Relaxed structures from a DFT study of an adatom of Sb on free-standing monolayer GaS

They can include metastable forms and reference structures, such as a clean host or a free molecule. Learned potentials proposed many of the starting structures, and made any amorphous part.

A slab (Ga72S72Sb, charge -1, net moment 2 μB), relaxed in HSE06:
145
Lattice="21.5908 0 0 -10.7954 18.6982 0 0 0 21" pbc="T T F"
S -0.008 2.07 6.544
S 3.598 2.078 6.524
S 7.198 2.076 6.527
S 10.799 2.078 6.523
S 14.404 2.071 6.542
S 17.994 2.07 6.478
S -1.792 5.195 6.537
S 1.802 5.189 6.524
S 5.4 5.192 6.526
S 8.997 5.193 6.526
S 12.596 5.19 6.523
S 16.19 5.196 6.536
S -3.596 8.314 6.52
S 0.003 8.311 6.521
S 3.601 8.309 6.527
S 7.199 8.308 6.526
S 10.797 8.309 6.527
S 14.395 8.312 6.52
S -5.395 11.426 6.525
S -1.798 11.425 6.525
S 1.799 11.423 6.521
S 5.403 11.426 6.524
S 8.995 11.426 6.524
S 12.599 11.423 6.52
S -7.191 14.539 6.52
S -3.597 14.541 6.525
S -0.003 14.539 6.52
S 3.601 14.536 6.537
S 10.798 14.536 6.537
S 7.199 14.553 6.544
S -8.989 17.66 6.537
S -5.393 17.656 6.52
S -1.8 17.656 6.52
S 1.795 17.66 6.535
S 5.406 17.661 6.478
S 8.991 17.662 6.479
Ga 1.783 3.104 7.589
Ga 5.394 3.112 7.589
Ga 9.003 3.112 7.589
Ga 12.614 3.105 7.588
Ga 16.262 3.078 7.563
Ga 19.726 3.077 7.565
Ga -3.597 6.229 7.585
Ga 0 6.229 7.588
Ga 3.595 6.228 7.589
Ga 7.199 6.231 7.59
Ga 10.802 6.228 7.589
Ga 14.398 6.23 7.587
Ga -5.395 9.345 7.588
Ga -1.798 9.345 7.588
Ga 1.798 9.349 7.588
Ga 12.6 9.35 7.588
Ga 5.4 9.354 7.589
Ga 8.998 9.354 7.589
Ga -7.197 12.466 7.588
Ga -3.596 12.464 7.589
Ga 0.004 12.466 7.588
Ga 3.601 12.467 7.588
Ga 7.199 12.485 7.589
Ga 10.797 12.466 7.588
Ga -8.996 15.582 7.586
Ga -5.399 15.581 7.588
Ga -1.795 15.58 7.588
Ga 1.803 15.581 7.585
Ga 5.398 15.658 7.565
Ga 8.999 15.659 7.565
Ga -7.197 18.695 7.588
Ga -3.597 18.692 7.588
Ga 0.004 18.695 7.587
Ga 3.666 18.657 7.562
Ga 10.73 18.656 7.564
Ga 17.992 0.001 8.058
Ga 14.431 0.004 10.033
Ga 21.556 0.001 10.035
Ga 1.799 3.113 10.049
Ga 9.001 3.112 10.05
Ga 12.598 3.114 10.047
Ga 16.208 3.081 10.034
Ga 19.78 3.079 10.037
Ga -3.596 6.226 10.045
Ga 0.001 6.232 10.045
Ga 10.801 6.229 10.05
Ga 14.397 6.233 10.044
Ga 1.797 9.35 10.049
Ga 12.602 9.349 10.049
Ga -3.596 12.463 10.05
Ga 3.598 12.464 10.045
Ga 7.199 12.467 10.049
Ga 10.801 12.462 10.045
Ga -8.999 15.583 10.045
Ga -1.794 15.58 10.05
Ga 1.806 15.583 10.045
Ga 5.423 15.61 10.037
Ga 8.977 15.611 10.036
Ga -7.192 18.694 10.045
Ga -3.596 18.691 10.049
Ga 0.001 18.694 10.044
Ga 5.396 3.112 10.05
Ga 3.597 6.229 10.05
Ga 7.199 6.231 10.051
Ga -5.394 9.345 10.05
Ga -1.799 9.344 10.05
Ga 5.399 9.352 10.05
Ga 8.999 9.352 10.05
Ga -7.196 12.467 10.05
Ga 0.004 12.466 10.05
Ga -5.399 15.58 10.05
S 0.003 2.075 11.114
S 3.602 2.075 11.117
S 7.199 2.074 11.113
S 10.796 2.075 11.117
S 14.394 2.076 11.113
S -1.788 5.193 11.096
S 1.802 5.193 11.117
S 5.4 5.192 11.115
S 8.998 5.192 11.115
S 12.596 5.194 11.117
S 16.186 5.193 11.095
S -3.596 8.309 11.117
S 0.002 8.311 11.117
S 3.6 8.309 11.113
S 7.199 8.308 11.115
S 10.799 8.309 11.113
S 14.396 8.311 11.117
S -5.395 11.425 11.114
S -1.797 11.425 11.114
S 1.799 11.423 11.117
S 5.399 11.424 11.117
S 8.999 11.424 11.117
S 12.6 11.422 11.117
S -7.194 14.541 11.117
S -3.596 14.541 11.114
S 0.001 14.541 11.117
S 3.604 14.533 11.095
S 7.2 14.541 11.115
S 10.795 14.531 11.095
S -8.986 17.665 11.095
S -5.392 17.656 11.117
S -1.8 17.656 11.117
S 1.795 17.665 11.095
S 17.992 2.252 11.283
S 5.244 17.571 11.284
S 9.16 17.565 11.295
Ga 7.204 18.692 11.894
Sb 7.207 18.682 14.522

A slab (Ga72S72Sb, charge -1, net moment 2 μB), relaxed in HSE06:
145
Lattice="21.5908 0 0 -10.7954 18.6982 0 0 0 21" pbc="T T F"
S 8.996 11.43 6.348
S 7.192 14.551 6.347
S 10.8 14.551 6.347
S -0.004 2.079 6.354
S 3.599 2.082 6.351
S 7.195 2.082 6.352
S 10.797 2.082 6.352
S 14.393 2.082 6.351
S 17.996 2.08 6.354
S -1.799 5.196 6.354
S 1.799 5.195 6.362
S 5.397 5.197 6.352
S 8.996 5.198 6.358
S 12.595 5.197 6.352
S 16.194 5.195 6.362
S -3.6 8.314 6.352
S 0.001 8.314 6.352
S 3.597 8.315 6.351
S 7.198 8.315 6.351
S 10.794 8.315 6.351
S 14.395 8.315 6.351
S -5.398 11.429 6.351
S -1.799 11.431 6.362
S 1.799 11.429 6.351
S 5.399 11.432 6.36
S 12.593 11.432 6.36
S -7.197 14.548 6.353
S -3.597 14.548 6.352
S -0.002 14.548 6.352
S 3.598 14.548 6.353
S -8.998 17.662 6.353
S -5.399 17.664 6.361
S -1.799 17.662 6.351
S 1.8 17.664 6.361
S 5.399 17.662 6.353
S 8.996 17.66 6.365
Ga 0.005 0.005 7.429
Ga 3.588 0.008 7.424
Ga 7.201 0.006 7.422
Ga 10.79 0.006 7.422
Ga 14.404 0.008 7.424
Ga 17.987 0.005 7.429
Ga -1.799 3.119 7.422
Ga 1.796 3.108 7.424
Ga 5.396 3.12 7.418
Ga 8.996 3.114 7.421
Ga 12.596 3.12 7.418
Ga 16.196 3.108 7.424
Ga -3.592 6.239 7.424
Ga -0.006 6.239 7.424
Ga 3.602 6.24 7.422
Ga 7.191 6.24 7.421
Ga 10.801 6.24 7.421
Ga 14.39 6.241 7.422
Ga -1.799 9.345 7.422
Ga 5.397 9.35 7.421
Ga 12.595 9.35 7.421
Ga -5.398 9.354 7.418
Ga 1.8 9.353 7.418
Ga 8.996 9.356 7.417
Ga -7.192 12.473 7.422
Ga -3.606 12.473 7.421
Ga 0.007 12.473 7.421
Ga 3.593 12.473 7.422
Ga 7.208 12.479 7.421
Ga 10.784 12.48 7.422
Ga -8.997 15.587 7.419
Ga -5.398 15.58 7.423
Ga -1.799 15.587 7.418
Ga 1.799 15.579 7.423
Ga 5.398 15.586 7.419
Ga 8.996 15.569 7.426
Ga 0.005 0.005 9.886
Ga 3.589 0.007 9.881
Ga 7.201 0.006 9.88
Ga 10.791 0.006 9.88
Ga 14.403 0.007 9.881
Ga 17.988 0.005 9.886
Ga -1.799 3.12 9.887
Ga 1.795 3.112 9.881
Ga 5.396 3.12 9.882
Ga 8.996 3.115 9.879
Ga 12.596 3.12 9.882
Ga 16.197 3.111 9.881
Ga -3.592 6.24 9.881
Ga -0.006 6.24 9.881
Ga 3.602 6.242 9.88
Ga 7.191 6.24 9.879
Ga 10.801 6.24 9.879
Ga 14.391 6.242 9.88
Ga -1.799 9.347 9.88
Ga -5.398 9.354 9.882
Ga 1.8 9.354 9.882
Ga 5.397 9.351 9.879
Ga 8.996 9.356 9.881
Ga 12.595 9.351 9.879
Ga -7.193 12.473 9.879
Ga -3.606 12.473 9.88
Ga 0.007 12.473 9.88
Ga 3.594 12.473 9.879
Ga 7.208 12.48 9.877
Ga 10.784 12.48 9.877
Ga -8.998 15.587 9.884
Ga -5.398 15.581 9.88
Ga -1.799 15.587 9.882
Ga 1.799 15.581 9.88
Ga 5.399 15.587 9.884
Ga 8.996 15.576 9.88
S 7.195 2.083 10.948
S 10.797 2.083 10.948
S 1.8 5.199 10.942
S 5.397 5.198 10.948
S 8.996 5.199 10.941
S 12.595 5.198 10.947
S 16.192 5.199 10.942
S -3.6 8.316 10.949
S 0.002 8.316 10.949
S 3.598 8.317 10.948
S 7.198 8.316 10.946
S 10.794 8.316 10.946
S 14.394 8.317 10.948
S -5.398 11.43 10.949
S -1.799 11.432 10.94
S 1.8 11.43 10.949
S 5.399 11.433 10.94
S 8.996 11.43 10.949
S 12.593 11.433 10.94
S -7.197 14.548 10.948
S -3.597 14.548 10.949
S -0.002 14.548 10.949
S 3.598 14.548 10.948
S -5.398 17.665 10.942
S -1.799 17.663 10.949
S 1.799 17.665 10.942
S -0.001 2.083 10.954
S 3.599 2.083 10.95
S 14.393 2.083 10.95
S 17.994 2.083 10.954
S -1.799 5.198 10.951
S 7.194 14.549 10.952
S 10.798 14.549 10.952
S -8.995 17.661 10.953
S 5.396 17.661 10.953
S 8.996 17.664 10.955
Sb 19.813 0.417 14.653

A slab (Ga72S72Sb, charge -2, net moment 1 μB), relaxed in HSE06:
145
Lattice="21.5908 0 0 -10.7954 18.6982 0 0 0 21" pbc="T T F"
S 17.99 2.083 6.341
S 5.393 17.66 6.346
S 9.003 17.656 6.341
S -0.021 2.071 6.411
S 3.589 2.081 6.377
S 7.194 2.08 6.373
S 10.799 2.081 6.372
S 14.408 2.072 6.398
S -1.798 5.192 6.405
S 1.793 5.191 6.379
S 5.394 5.197 6.373
S 8.994 5.197 6.371
S 12.595 5.193 6.373
S 16.189 5.196 6.396
S -3.599 8.313 6.377
S -0.002 8.313 6.375
S 3.596 8.314 6.379
S 7.194 8.316 6.375
S 10.793 8.315 6.376
S 14.393 8.315 6.371
S -5.398 11.428 6.376
S -1.8 11.428 6.377
S 1.797 11.429 6.376
S 5.4 11.437 6.383
S 8.989 11.437 6.381
S 12.595 11.428 6.371
S -7.197 14.544 6.375
S -3.599 14.544 6.375
S -0.001 14.544 6.377
S 3.603 14.545 6.409
S 10.79 14.542 6.404
S 7.194 14.569 6.422
S -8.994 17.664 6.398
S -5.397 17.66 6.368
S -1.803 17.66 6.368
S 1.794 17.663 6.393
Ga 3.592 -0.001 7.444
Ga 10.801 -0.001 7.442
Ga 5.386 3.114 7.437
Ga 9.003 3.114 7.435
Ga 12.622 3.103 7.443
Ga 16.261 3.076 7.449
Ga 3.586 6.23 7.44
Ga 7.194 6.236 7.436
Ga 10.803 6.231 7.436
Ga 14.4 6.229 7.444
Ga -5.397 9.346 7.441
Ga -1.802 9.346 7.443
Ga 1.791 9.355 7.442
Ga 5.395 9.364 7.442
Ga 8.994 9.364 7.44
Ga 12.599 9.354 7.438
Ga -7.201 12.47 7.44
Ga -3.599 12.467 7.44
Ga 0.002 12.471 7.443
Ga 10.794 12.474 7.449
Ga -5.403 15.585 7.439
Ga -1.796 15.585 7.439
Ga -3.6 18.694 7.435
Ga 3.665 18.663 7.444
Ga 10.724 18.659 7.448
Ga 1.768 3.103 7.451
Ga 19.713 3.073 7.461
Ga -0.01 6.229 7.451
Ga 17.99 6.224 7.455
Ga 3.597 12.477 7.453
Ga 7.195 12.502 7.457
Ga 1.806 15.59 7.454
Ga 12.587 15.588 7.452
Ga 5.397 15.675 7.467
Ga 8.995 15.67 7.459
Ga 17.995 0.005 7.952
Ga 1.776 3.106 9.909
Ga 5.388 3.114 9.897
Ga 9.002 3.114 9.895
Ga 12.613 3.108 9.901
Ga 16.245 3.056 9.925
Ga 19.729 3.052 9.94
Ga -0.013 6.228 9.907
Ga 3.587 6.231 9.901
Ga 7.195 6.236 9.896
Ga 10.802 6.231 9.896
Ga 14.402 6.229 9.9
Ga 17.99 6.217 9.915
Ga -5.397 9.345 9.903
Ga -1.803 9.346 9.905
Ga 1.79 9.355 9.903
Ga 5.395 9.362 9.903
Ga 8.995 9.362 9.9
Ga 12.601 9.353 9.899
Ga -7.2 12.47 9.903
Ga -3.599 12.467 9.9
Ga 0.001 12.472 9.905
Ga 3.595 12.477 9.909
Ga 7.196 12.494 9.915
Ga 10.799 12.472 9.904
Ga -5.402 15.585 9.901
Ga -1.796 15.585 9.902
Ga 1.81 15.593 9.915
Ga 8.972 15.644 9.936
Ga 12.584 15.59 9.912
Ga 5.422 15.661 9.946
Ga -7.199 18.695 9.9
Ga -3.599 18.694 9.896
Ga 0.004 18.696 9.898
Ga 3.665 18.693 9.918
Ga 10.734 18.694 9.924
S -0.001 2.079 10.984
S 3.6 2.08 10.966
S 7.196 2.079 10.956
S 10.791 2.082 10.962
S 14.389 2.082 10.974
S -1.792 5.2 10.963
S 1.799 5.196 10.97
S 5.397 5.197 10.96
S 8.994 5.197 10.958
S 12.59 5.197 10.964
S 16.178 5.2 10.958
S -3.601 8.316 10.971
S -0.001 8.317 10.971
S 3.596 8.313 10.961
S 7.195 8.312 10.962
S 10.795 8.312 10.958
S 14.391 8.316 10.967
S -5.397 11.428 10.963
S -1.802 11.429 10.965
S 1.792 11.424 10.972
S 5.396 11.428 10.973
S 8.997 11.427 10.971
S 12.601 11.421 10.969
S -7.191 14.542 10.968
S -3.599 14.544 10.962
S -0.007 14.544 10.97
S 3.593 14.532 10.966
S 7.197 14.546 10.994
S 10.801 14.525 10.961
S -8.977 17.668 10.957
S -5.39 17.66 10.966
S -1.807 17.661 10.965
S 1.782 17.672 10.956
S 17.981 2.209 11.168
S 5.254 17.598 11.171
S 9.161 17.573 11.175
Ga 7.236 18.634 12.154
Sb 7.359 18.472 14.659

A slab (Ga72S72Sb, charge -2, net moment 1 μB), relaxed in HSE06:
145
Lattice="21.5908 0 0 -10.7954 18.6982 0 0 0 21" pbc="T T F"
S 5.392 11.41 7.147
S 9.002 11.41 7.147
S 7.197 2.078 7.24
S 1.782 5.157 7.234
S 5.39 5.172 7.211
S 9.004 5.172 7.211
S 12.611 5.157 7.235
S -3.599 8.298 7.224
S -0.018 8.3 7.178
S 3.587 8.282 7.176
S 7.197 8.283 7.165
S 10.806 8.283 7.177
S 14.41 8.301 7.179
S -5.394 11.432 7.192
S -1.805 11.432 7.192
S 1.783 11.419 7.154
S 12.61 11.42 7.155
S 3.575 14.537 7.164
S 7.197 14.543 7.153
S 10.817 14.538 7.165
S -7.197 14.561 7.204
S -3.599 14.562 7.205
S -0.001 14.561 7.204
S -5.405 17.677 7.23
S -1.793 17.677 7.23
S 3.562 2.079 7.269
S 10.832 2.079 7.269
S -9.016 17.684 7.272
S 1.819 17.684 7.274
S 5.393 17.675 7.304
S 8.999 17.676 7.301
S -0.078 2.083 7.399
S 14.471 2.082 7.4
S -1.824 5.138 7.367
S 16.217 5.138 7.366
S 17.992 1.972 7.54
Ga 1.787 9.344 8.228
Ga 5.394 9.338 8.221
Ga 9 9.338 8.221
Ga 12.605 9.345 8.229
Ga -7.203 12.472 8.245
Ga 0.005 12.472 8.245
Ga 3.593 12.463 8.215
Ga 7.197 12.472 8.21
Ga 10.8 12.465 8.216
Ga 7.197 -0.001 8.299
Ga 5.38 3.105 8.303
Ga 9.014 3.105 8.304
Ga 0.002 6.235 8.296
Ga 3.581 6.211 8.271
Ga 7.197 6.216 8.258
Ga 10.813 6.212 8.272
Ga 14.392 6.235 8.297
Ga -5.398 9.35 8.267
Ga -1.8 9.349 8.266
Ga -3.599 12.477 8.258
Ga -5.403 15.594 8.279
Ga -1.795 15.594 8.279
Ga 1.816 15.586 8.284
Ga 5.395 15.573 8.254
Ga 8.997 15.575 8.256
Ga 12.577 15.587 8.284
Ga -7.211 18.696 8.326
Ga 0.014 18.696 8.326
Ga 1.754 3.104 8.376
Ga 12.64 3.104 8.378
Ga -3.599 6.246 8.379
Ga 3.638 18.674 8.412
Ga 10.756 18.674 8.408
Ga 16.258 3.082 8.581
Ga 19.725 3.081 8.58
Ga 7.196 18.532 8.754
Ga 3.588 6.22 10.732
Ga 7.197 6.221 10.718
Ga 10.806 6.22 10.732
Ga 0.044 6.327 10.738
Ga 14.35 6.327 10.739
Ga 5.398 9.339 10.68
Ga 8.996 9.339 10.68
Ga -5.409 9.387 10.731
Ga -1.789 9.387 10.731
Ga 1.806 9.375 10.687
Ga 12.587 9.377 10.688
Ga 3.59 12.447 10.673
Ga -3.599 12.49 10.718
Ga 0.01 12.48 10.707
Ga 7.197 12.455 10.668
Ga 10.802 12.45 10.674
Ga 14.382 12.48 10.707
Ga 5.38 15.521 10.7
Ga 9.011 15.529 10.702
Ga -5.403 15.593 10.74
Ga -1.796 15.593 10.74
Ga 1.817 15.574 10.75
Ga 12.575 15.575 10.749
Ga 1.724 3.107 10.837
Ga 5.379 3.107 10.764
Ga 9.017 3.107 10.764
Ga 12.674 3.106 10.839
Ga -3.6 6.32 10.833
Ga -7.209 18.695 10.784
Ga -3.599 18.696 10.76
Ga 0.011 18.695 10.784
Ga 3.653 18.653 10.878
Ga 10.741 18.653 10.874
Ga 16.279 3.182 11.072
Ga 19.71 3.181 11.071
Ga 17.983 0.117 11.369
S 5.396 11.404 11.733
S 8.997 11.404 11.733
S 3.592 2.079 11.848
S 7.197 2.079 11.819
S 10.803 2.079 11.849
S 1.804 5.23 11.836
S 5.401 5.201 11.8
S 8.993 5.201 11.801
S 12.59 5.23 11.836
S 3.601 8.32 11.755
S 7.197 8.307 11.756
S 10.792 8.32 11.756
S -3.599 8.426 11.833
S 0.035 8.402 11.801
S 14.357 8.404 11.801
S 1.803 11.428 11.762
S 12.589 11.43 11.763
S -5.404 11.469 11.78
S -1.794 11.468 11.779
S -7.193 14.539 11.791
S -0.006 14.538 11.791
S 3.572 14.455 11.783
S 7.196 14.479 11.759
S 10.818 14.46 11.784
S -3.599 14.555 11.797
S -5.389 17.656 11.827
S -1.809 17.656 11.827
S -1.708 5.427 11.866
S 16.101 5.428 11.868
S 5.273 17.422 11.931
S 9.114 17.433 11.931
S -8.963 17.629 11.854
S 1.764 17.628 11.854
S -0.02 2.05 11.968
S 14.419 2.05 11.972
S 17.995 3.14 12.646
Sb 17.957 1.022 13.853

A slab (Ga72S72Sb, charge +2, net moment 1 μB), relaxed in rev-vdW-DF2:
145
Lattice="21.6599 0 0 -10.83 18.7581 0 0 0 21" pbc="T T F"
S 0.03 2.103 7.31
S 18.051 2.124 7.3
S -8.999 17.705 7.35
S 5.354 17.681 7.261
S 9.06 17.698 7.299
S 3.63 2.087 7.364
S 7.23 2.086 7.372
S 10.831 2.089 7.379
S 14.432 2.093 7.387
S -1.801 5.24 7.352
S 1.817 5.228 7.365
S 5.426 5.218 7.371
S 9.03 5.215 7.383
S 12.632 5.217 7.393
S 16.237 5.217 7.413
S -3.617 8.338 7.39
S 0.001 8.345 7.377
S 3.616 8.345 7.374
S 7.226 8.34 7.384
S 10.832 8.338 7.397
S 14.436 8.336 7.401
S -5.422 11.459 7.395
S -1.811 11.46 7.382
S 1.803 11.461 7.376
S 5.419 11.462 7.38
S 9.028 11.458 7.393
S 12.632 11.46 7.4
S -7.222 14.583 7.388
S -3.615 14.585 7.381
S -0.009 14.584 7.372
S 3.597 14.575 7.367
S 7.222 14.578 7.387
S 10.831 14.579 7.411
S -5.408 17.713 7.375
S -1.808 17.715 7.375
S 1.786 17.713 7.367
Ga 7.186 18.739 8.19
Ga 0.036 0.018 8.361
Ga -1.772 3.149 8.363
Ga 1.842 3.148 8.431
Ga 16.247 3.123 8.42
Ga 5.393 15.618 8.424
Ga 9.022 15.635 8.417
Ga 3.587 18.746 8.424
Ga 3.635 0.007 8.457
Ga 7.225 0.005 8.469
Ga 10.813 0.004 8.468
Ga 5.438 3.139 8.462
Ga 9.023 3.134 8.473
Ga 12.607 3.142 8.48
Ga -3.603 6.269 8.474
Ga 0.018 6.271 8.459
Ga 3.632 6.267 8.463
Ga 7.226 6.257 8.474
Ga 10.82 6.258 8.487
Ga 14.415 6.267 8.497
Ga -1.804 9.384 8.477
Ga 1.811 9.381 8.471
Ga 5.42 9.374 8.474
Ga 9.024 9.368 8.487
Ga 12.63 9.376 8.495
Ga 16.24 9.382 8.491
Ga -3.613 12.504 8.48
Ga -0.005 12.501 8.471
Ga 3.605 12.489 8.469
Ga 7.219 12.473 8.48
Ga 10.829 12.476 8.496
Ga 14.44 12.5 8.49
Ga -9.007 15.63 8.471
Ga -5.41 15.63 8.474
Ga -1.811 15.63 8.47
Ga 1.787 15.621 8.458
Ga 7.071 18.674 10.62
Ga 0.139 0.083 10.817
Ga -1.665 3.205 10.82
Ga 3.644 0.013 10.921
Ga 7.225 0.005 10.931
Ga 10.81 0.003 10.929
Ga 5.443 3.14 10.924
Ga 9.017 3.133 10.936
Ga 12.581 3.145 10.943
Ga 1.885 3.172 10.9
Ga 16.082 3.199 10.906
Ga -3.605 6.261 10.932
Ga 0.028 6.276 10.923
Ga 3.636 6.27 10.925
Ga 7.224 6.255 10.937
Ga -1.804 9.382 10.938
Ga 1.812 9.381 10.933
Ga 5.417 9.369 10.937
Ga 7.209 12.449 10.943
Ga -3.611 12.505 10.941
Ga -0.005 12.501 10.933
Ga 3.602 12.487 10.93
Ga 9.007 15.454 10.904
Ga -9.015 15.632 10.93
Ga -5.412 15.632 10.936
Ga -1.811 15.63 10.931
Ga 1.786 15.621 10.918
Ga 5.387 15.591 10.892
Ga 3.561 18.754 10.892
Ga 10.815 6.258 10.951
Ga 14.404 6.275 10.959
Ga -5.417 9.381 10.953
Ga 9.022 9.364 10.951
Ga 12.629 9.376 10.959
Ga -7.22 12.503 10.952
Ga 10.832 12.463 10.958
S 18.119 2.005 11.849
S 8.992 17.814 11.843
S 0.037 2.105 11.983
S 3.628 2.093 12.016
S 7.222 2.085 12.03
S 10.816 2.079 12.039
S 14.412 2.066 12.03
S -1.791 5.191 12.014
S 1.822 5.222 12.017
S 5.419 5.213 12.028
S 9.019 5.208 12.039
S 16.244 5.206 12.042
S -3.606 8.324 12.038
S 0.004 8.335 12.03
S 3.612 8.339 12.032
S 7.216 8.333 12.04
S -5.415 11.464 12.044
S -1.806 11.461 12.033
S 1.802 11.463 12.03
S 5.404 11.455 12.04
S -7.23 14.601 12.037
S -3.614 14.592 12.032
S -0.002 14.589 12.025
S 3.607 14.592 12.013
S 7.191 14.576 12.029
S 10.825 14.592 12.04
S -9.035 17.738 12.012
S -5.415 17.72 12.028
S -1.808 17.714 12.029
S 1.805 17.713 12.012
S 5.43 17.724 11.96
S 12.623 5.209 12.054
S 10.826 8.335 12.051
S 14.439 8.34 12.059
S 9.018 11.454 12.054
S 12.637 11.462 12.058
Sb 18.978 0.529 13.739

A slab (Ga72S72Sb, charge +1, net moment 2 μB), relaxed in rev-vdW-DF2:
145
Lattice="21.6599 0 0 -10.83 18.7581 0 0 0 21" pbc="T T F"
S 0.005 2.103 7.033
S 18.045 2.103 7.034
S 7.205 14.576 7.035
S 10.843 14.575 7.034
S -9.006 17.711 7.035
S 5.396 17.711 7.033
S 3.614 2.087 7.061
S 7.221 2.085 7.059
S 10.828 2.085 7.058
S 14.435 2.087 7.059
S -1.805 5.215 7.059
S 1.808 5.215 7.059
S 5.416 5.212 7.059
S 9.024 5.211 7.059
S 12.633 5.212 7.059
S 16.242 5.215 7.057
S -3.611 8.338 7.06
S 0 8.338 7.06
S 3.61 8.337 7.061
S 7.219 8.336 7.06
S 10.829 8.335 7.06
S 14.439 8.337 7.06
S -5.415 11.463 7.06
S -1.805 11.463 7.06
S 1.804 11.463 7.06
S 5.412 11.459 7.06
S 9.024 11.459 7.064
S 12.636 11.459 7.061
S -7.217 14.588 7.06
S -3.61 14.589 7.06
S -0.001 14.589 7.06
S 3.606 14.587 7.06
S -5.41 17.716 7.059
S -1.806 17.716 7.059
S 1.8 17.717 7.058
S 9.025 17.716 7.056
Ga 0.025 0.016 8.071
Ga 3.625 0.004 8.144
Ga 14.425 0.005 8.142
Ga 18.024 0.015 8.071
Ga -1.805 3.134 8.131
Ga 1.815 3.138 8.144
Ga 16.233 3.138 8.143
Ga -3.614 6.259 8.15
Ga 7.215 12.49 8.146
Ga 10.833 12.491 8.146
Ga -9.02 15.628 8.132
Ga 5.408 15.629 8.132
Ga 9.024 15.602 8.072
Ga 7.225 0.004 8.152
Ga 10.824 0.004 8.151
Ga 5.424 3.132 8.152
Ga 9.025 3.129 8.152
Ga 12.625 3.132 8.151
Ga 0.003 6.259 8.151
Ga 3.616 6.256 8.152
Ga 7.222 6.252 8.153
Ga 10.827 6.251 8.152
Ga 14.434 6.256 8.151
Ga -5.416 9.379 8.153
Ga -1.805 9.381 8.152
Ga 1.805 9.379 8.153
Ga 5.415 9.372 8.153
Ga 9.025 9.368 8.154
Ga 12.634 9.372 8.153
Ga -7.217 12.499 8.151
Ga -3.609 12.505 8.152
Ga -0.002 12.505 8.152
Ga 3.606 12.499 8.152
Ga -5.408 15.632 8.151
Ga -1.805 15.632 8.152
Ga 1.798 15.632 8.15
Ga 0.145 0.085 10.524
Ga 17.905 0.082 10.523
Ga 9.026 15.463 10.525
Ga 3.642 0.009 10.609
Ga 7.228 0.005 10.613
Ga 10.821 0.005 10.612
Ga 14.408 0.01 10.607
Ga -1.804 3.134 10.592
Ga 1.828 3.149 10.609
Ga 5.428 3.134 10.613
Ga 9.025 3.13 10.613
Ga 12.622 3.134 10.611
Ga 16.221 3.149 10.607
Ga -3.614 6.258 10.61
Ga 0.003 6.258 10.61
Ga 3.618 6.257 10.613
Ga 7.222 6.251 10.614
Ga 10.827 6.251 10.613
Ga 14.432 6.257 10.612
Ga -5.416 9.379 10.613
Ga -1.805 9.381 10.613
Ga 1.805 9.379 10.614
Ga 5.415 9.37 10.614
Ga 9.025 9.364 10.614
Ga 12.635 9.369 10.614
Ga -7.217 12.5 10.611
Ga -3.609 12.505 10.613
Ga -0.002 12.505 10.613
Ga 3.607 12.5 10.612
Ga 7.211 12.474 10.611
Ga 10.838 12.474 10.611
Ga -9.018 15.627 10.594
Ga -5.409 15.632 10.611
Ga -1.805 15.632 10.613
Ga 1.798 15.632 10.61
Ga 5.407 15.627 10.593
S 9.025 17.716 11.468
S 0.004 2.087 11.701
S 3.615 2.087 11.704
S 7.222 2.085 11.708
S 10.827 2.085 11.708
S 14.434 2.087 11.703
S 18.045 2.086 11.697
S -1.806 5.201 11.697
S 1.807 5.215 11.708
S 5.417 5.212 11.709
S 9.025 5.21 11.708
S 12.633 5.212 11.708
S 16.242 5.215 11.707
S -3.61 8.336 11.706
S -0.001 8.336 11.707
S 3.609 8.337 11.709
S 7.219 8.334 11.71
S 10.83 8.334 11.71
S 14.44 8.337 11.708
S -5.416 11.464 11.707
S -1.805 11.463 11.707
S 1.805 11.464 11.707
S 5.411 11.458 11.71
S 9.025 11.457 11.705
S 12.638 11.458 11.709
S -7.228 14.594 11.698
S -3.611 14.59 11.706
S 0.001 14.59 11.706
S 3.617 14.594 11.698
S 7.22 14.585 11.701
S 10.831 14.585 11.702
S -9.021 17.718 11.699
S -5.409 17.716 11.708
S -1.805 17.716 11.708
S 1.799 17.716 11.707
S 5.41 17.718 11.699
Sb 9.023 17.717 13.967
